Relaxed crystal structures

Sm2ZnBi4 (P-4m2), relaxed in r2SCAN+rVV10:
{"group": "P-4m2", "cell": {"a": 4.507, "c": 9.903}, "sites": [["Sm", "2g", 0, 0.5, 0.2412], ["Zn", "1a", 0, 0, 0], ["Bi", "1c", 0.5, 0.5, 0.5], ["Bi", "1d", 0, 0, 0.5], ["Bi", "2g", 0, 0.5, 0.8437]]}

SmZn5 (P6/mmm), relaxed in r2SCAN+rVV10:
{"group": "P6/mmm", "cell": {"a": 5.278, "c": 4.156}, "sites": [["Sm", "1a", 0, 0, 0], ["Zn", "2c", "1/3", "2/3", 0], ["Zn", "3g", 0.5, 0, 0.5]]}

SmBi3 (Pm-3m), relaxed in r2SCAN+rVV10:
{"group": "Pm-3m", "cell": {"a": 4.933}, "sites": [["Sm", "1a", 0, 0, 0], ["Bi", "3c", 0, 0.5, 0.5]]}

SmZn5 (F-43m), relaxed in r2SCAN+rVV10:
{"group": "F-43m", "cell": {"a": 7.432}, "sites": [["Sm", "4a", 0, 0, 0], ["Zn", "4c", 0.25, 0.25, 0.25], ["Zn", "16e", 0.6248, 0.6248, 0.6248]]}

SmBi3 (Im-3m), relaxed in r2SCAN+rVV10:
{"group": "Im-3m", "cell": {"a": 6.514}, "sites": [["Sm", "2a", 0, 0, 0], ["Bi", "6b", 0, 0.5, 0.5]]}

SmZn9 (P6/mmm), relaxed in r2SCAN+rVV10:
{"group": "P6/mmm", "cell": {"a": 5.191, "c": 6.768}, "sites": [["Sm", "1a", 0, 0, 0], ["Zn", "2c", "1/3", "2/3", 0], ["Zn", "6i", 0.5, 0, 0.3101], ["Zn", "1b", 0, 0, 0.5]]}

SmBi4 (P4/nbm), relaxed in r2SCAN+rVV10:
{"group": "P4/nbm", "origin": 1, "cell": {"a": 6.745, "c": 7.206}, "sites": [["Sm", "2a", 0, 0, 0], ["Bi", "8m", 0.1793, 0.6793, 0.2983]]}

SmBi3 (P63/mmc), relaxed in r2SCAN+rVV10:
{"group": "P6_3/mmc", "cell": {"a": 6.825, "c": 5.989}, "sites": [["Sm", "2c", "1/3", "2/3", 0.25], ["Bi", "6h", 0.8261, 0.6522, 0.25]]}

SmZnBi3 (Pm-3m), relaxed in r2SCAN+rVV10:
{"group": "Pm-3m", "cell": {"a": 5.34}, "sites": [["Sm", "1a", 0, 0, 0], ["Zn", "1b", 0.5, 0.5, 0.5], ["Bi", "3c", 0, 0.5, 0.5]]}
